Relaxed point defects in SrCa4O5 (C2/m)

Each is one defect in a periodic cell, named by the atoms that it adds and removes. Nearby atoms may have rearranged, and its site needn't be the most stable one. Unless it was free, the lattice is the bulk crystal's, which may come from another functional.

Na in place of one Ca atom (Ca31NaO40Sr8, charge +1), loosely relaxed in r2SCAN:
80
Lattice="4.1602 -6.8807 -7.3569 -4.1602 -6.8807 7.3569 -11.4284 0 0.0002" pbc="T T T"
Sr -7.261 -6.882 -7.343
O -3.208 -6.901 -6.562
Ca 1.043 -6.855 -5.897
O -0.521 -8.619 -5.122
O -6.226 -6.893 -5.094
O -0.508 -5.15 -5.094
Ca -7.807 -8.587 -4.362
Ca -2.103 -6.881 -4.386
Ca -7.811 -5.166 -4.372
O 2.019 -6.889 -3.794
O -3.61 -8.616 -3.699
O -3.625 -5.178 -3.663
O -9.368 -10.278 -3.619
Ca 0.476 -8.563 -3.128
Ca -5.165 -10.335 -3.008
Ca -5.202 -6.913 -2.981
Ca 0.545 -5.165 -2.97
Ca -5.19 -3.478 -2.926
O -1.006 -10.284 -2.254
O -6.664 -8.703 -2.345
O -6.699 -5.09 -2.303
O -1.069 -3.438 -2.259
O -1.011 -6.92 -2.25
Na -8.293 -6.679 -1.808
Ca -2.612 -12.027 -1.488
Ca -8.221 -10.298 -1.489
Ca -2.6 -8.598 -1.5
Ca -2.587 -5.188 -1.498
Ca -8.337 -3.458 -1.5
Ca -2.611 -1.744 -1.454
O -9.78 -11.966 -0.778
O -4.084 -10.316 -0.785
O -4.103 -6.897 -0.775
O -9.867 -5.06 -0.797
O -9.78 -1.693 -0.793
O -4.106 -3.502 -0.748
O -9.1 -8.14 -0.374
Sr -5.775 -8.624 -0.055
Sr -5.718 -12.05 0.017
Sr -0.037 -10.335 0.035
Sr -11.359 -6.85 0.009
Sr -5.733 -5.191 -0.05
Sr -0.026 -3.407 -0.004
Sr -5.737 -1.729 -0.005
O -7.997 -7.278 0.298
O -1.625 -11.99 0.745
O -7.35 -10.354 0.847
O -1.61 -8.592 0.772
O -1.628 -5.18 0.795
O -7.364 -3.515 0.779
O -1.678 -1.715 0.783
Ca -8.921 -5.167 1.44
Ca -8.823 -12.071 1.509
Ca -3.136 -10.301 1.502
Ca -3.115 -6.89 1.489
Ca -3.116 -3.462 1.484
Ca -8.837 -1.744 1.495
Ca -8.861 -8.756 1.788
O -4.706 -8.569 2.246
O -4.707 -5.203 2.249
O -10.375 -3.49 2.237
O -10.414 -10.354 2.277
O -10.406 -6.888 2.313
Ca -6.22 -10.346 2.994
Ca -11.985 -8.584 2.999
Ca -11.965 -5.163 2.988
Ca -6.263 -3.473 2.952
Ca -6.159 -6.898 3.131
O -7.764 -5.22 3.614
O -2.093 -10.31 3.665
O -7.746 -8.581 3.747
O -2.099 -6.87 3.691
Ca -3.618 -8.612 4.398
Ca -9.353 -6.865 4.411
Ca -3.604 -5.128 4.406
O -10.919 -8.59 5.094
O -5.197 -6.871 5.13
O -10.931 -5.138 5.112
Ca -12.475 -6.869 5.864
O -8.234 -6.875 6.561

Na in place of one Ca atom (Ca79NaO100Sr20, charge -1), relaxed in r2SCAN:
200
Lattice="9.8744 -8.6009 -7.357 -9.8744 -8.6009 7.357 -3.1081 0 -14.7135" pbc="T T T"
O 4.684 -8.601 -18.39
Ca 3.146 -10.32 -17.685
Ca 3.146 -6.881 -17.685
O 1.558 -12.04 -16.976
O 1.556 -8.601 -16.976
O 1.558 -5.161 -16.976
Ca 0.004 -13.767 -16.199
Ca 0.007 -10.323 -16.206
Ca 5.747 -8.601 -16.226
Ca 0.007 -6.879 -16.206
Ca 0.004 -3.435 -16.199
O -1.466 -15.479 -15.507
O -1.466 -12.04 -15.5
O 4.241 -10.321 -15.496
O -1.464 -8.601 -15.499
O 4.241 -6.88 -15.496
O -1.466 -5.162 -15.5
O -1.466 -1.722 -15.507
Sr -3.103 -13.77 -14.703
Sr 2.606 -12.042 -14.709
Sr -3.107 -10.324 -14.707
Sr 2.612 -8.601 -14.712
Sr -3.107 -6.878 -14.707
Sr 2.605 -5.159 -14.709
Sr -3.103 -3.432 -14.703
O 0.957 -13.757 -13.93
O 0.958 -10.321 -13.921
O 6.677 -8.601 -13.924
O 0.958 -6.88 -13.921
O 0.957 -3.445 -13.93
Ca -0.507 -12.049 -13.205
Ca 5.215 -10.321 -13.222
Ca -0.505 -8.601 -13.209
Ca 5.215 -6.88 -13.222
Ca -0.507 -5.152 -13.205
O -2.061 -13.758 -12.441
O 3.662 -12.032 -12.449
O -2.062 -10.317 -12.444
O 3.657 -8.601 -12.445
O -2.062 -6.884 -12.444
O 3.662 -5.17 -12.448
O -2.061 -3.443 -12.441
Ca 7.796 -8.601 -11.751
Ca -3.607 -15.502 -11.72
Ca 2.082 -13.756 -11.738
Ca -3.635 -12.049 -11.73
Ca 2.081 -10.318 -11.738
Ca -3.639 -8.601 -11.731
Ca 2.081 -6.883 -11.738
Ca -3.635 -5.153 -11.73
Ca 2.082 -3.445 -11.738
Ca -3.607 -1.7 -11.72
O -5.2 -13.751 -11.034
O 0.53 -12.028 -11.032
O -5.188 -10.32 -11.031
O 6.242 -10.318 -11.035
O 0.528 -8.601 -11.032
O -5.188 -6.881 -11.031
O 6.242 -6.883 -11.035
O 0.53 -5.173 -11.032
O -5.2 -3.45 -11.034
Ca -1.024 -13.798 -10.327
Ca -6.741 -12.037 -10.323
Ca -1.024 -10.328 -10.328
Ca -6.739 -8.601 -10.323
Ca 4.694 -8.601 -10.333
Ca -1.024 -6.873 -10.328
Ca -6.741 -5.165 -10.323
Ca -1.024 -3.403 -10.327
O -2.668 -15.405 -9.592
O -2.605 -12.022 -9.617
O -8.313 -10.318 -9.612
O 3.116 -10.319 -9.62
O -2.602 -8.601 -9.617
O 8.822 -8.601 -9.636
O -8.313 -6.883 -9.612
O 3.116 -6.883 -9.62
O -2.606 -5.18 -9.617
O -2.669 -1.796 -9.592
Ca 1.56 -12.046 -8.857
Ca 1.562 -8.601 -8.854
Ca 7.274 -6.882 -8.859
Ca 1.56 -5.155 -8.857
Ca -4.159 -3.444 -8.85
Ca -4.159 -13.758 -8.85
Ca -4.16 -10.317 -8.847
Ca -9.876 -8.601 -8.84
Ca -4.16 -6.885 -8.847
O 0.097 -13.759 -8.141
O -5.631 -12.031 -8.135
O 0.094 -10.319 -8.139
O -5.628 -8.601 -8.138
O 5.805 -8.601 -8.146
O 0.094 -6.882 -8.139
O -5.631 -5.171 -8.135
O 0.097 -3.442 -8.141
Sr -1.541 -15.503 -7.394
Sr -1.553 -12.052 -7.358
Sr 4.164 -10.321 -7.356
Sr -1.554 -8.601 -7.354
Sr 4.164 -6.88 -7.356
Sr -1.553 -5.149 -7.359
Sr -1.541 -1.698 -7.394
Sr -7.276 -10.32 -7.339
Sr -7.276 -6.882 -7.339
O -3.194 -13.759 -6.558
O 2.518 -12.038 -6.563
O -3.194 -10.321 -6.564
O -8.918 -8.6 -6.56
O 2.518 -8.601 -6.566
O -3.194 -6.88 -6.564
O 2.518 -5.164 -6.563
O -3.195 -3.442 -6.557
Ca 1.047 -13.767 -5.861
Ca -4.665 -12.041 -5.854
Ca 1.048 -10.322 -5.856
Ca -4.673 -8.6 -5.851
Ca 6.769 -8.601 -5.854
Ca 1.048 -6.879 -5.856
Ca -4.666 -5.161 -5.854
Ca 1.047 -3.434 -5.861
Ca -10.388 -10.298 -5.807
Ca -10.388 -6.903 -5.807
O -11.973 -8.6 -5.151
O -0.507 -15.473 -5.084
O -0.505 -12.037 -5.087
O -6.207 -10.323 -5.089
O 5.204 -10.321 -5.087
O -0.506 -8.601 -5.087
O -6.208 -6.879 -5.089
O 5.204 -6.881 -5.087
O -0.505 -5.165 -5.087
O -0.507 -1.728 -5.084
Ca -2.081 -13.767 -4.388
Ca 3.631 -12.043 -4.376
Ca -2.085 -10.323 -4.379
Ca -7.84 -8.601 -4.359
Ca 3.633 -8.601 -4.378
Ca -2.085 -6.879 -4.379
Ca 3.631 -5.158 -4.376
Ca -2.081 -3.434 -4.388
O 2.08 -13.759 -3.674
O -3.631 -12.041 -3.674
O -9.287 -10.388 -3.695
O 2.08 -10.321 -3.674
O -3.629 -8.601 -3.674
O 2.08 -6.881 -3.674
O -9.287 -6.813 -3.695
O -3.631 -5.161 -3.674
O 2.08 -3.443 -3.674
Ca 0.532 -15.482 -2.971
Ca -5.178 -13.765 -2.976
Ca 0.531 -12.045 -2.971
Ca -5.189 -10.32 -2.972
Na -10.902 -8.598 -2.986
Ca 0.531 -8.601 -2.971
Ca -5.189 -6.881 -2.972
Ca 0.531 -5.157 -2.971
Ca -5.178 -3.437 -2.976
Ca 0.532 -1.72 -2.971
O -1.046 -13.76 -2.262
O -6.746 -12.053 -2.263
O -1.045 -10.321 -2.262
O -6.756 -8.601 -2.265
O -1.045 -6.881 -2.262
O -6.746 -5.149 -2.262
O -1.046 -3.441 -2.262
Ca -2.601 -12.044 -1.496
Ca -8.334 -10.304 -1.512
Ca -2.602 -8.601 -1.494
Ca -8.335 -6.897 -1.511
Ca -2.6 -5.158 -1.496
Ca -2.601 -1.719 -1.502
O -4.067 -13.762 -0.788
O -4.065 -10.32 -0.782
O -4.065 -6.881 -0.782
O -4.067 -3.439 -0.788
O -9.715 -8.601 -0.682
Sr -5.717 -12.039 0.001
Sr -5.724 -8.601 0.003
Sr -5.717 -5.162 0.001
Sr -0.003 0 -0.008
O -1.655 -15.479 0.779
O -1.645 -12.04 0.79
O -7.34 -10.33 0.813
O -1.645 -8.601 0.794
O -7.34 -6.872 0.813
O -1.645 -5.161 0.79
O -1.655 -1.722 0.779
Ca -3.107 -13.765 1.506
Ca -3.114 -10.322 1.505
Ca -8.821 -8.601 1.503
Ca -3.114 -6.88 1.505
Ca -3.107 -3.436 1.505
O -4.666 -12.041 2.272
O -4.665 -8.601 2.271
O -4.666 -5.16 2.272
Ca -6.243 -10.321 2.988
Ca -6.243 -6.881 2.988
O -7.79 -8.601 3.694
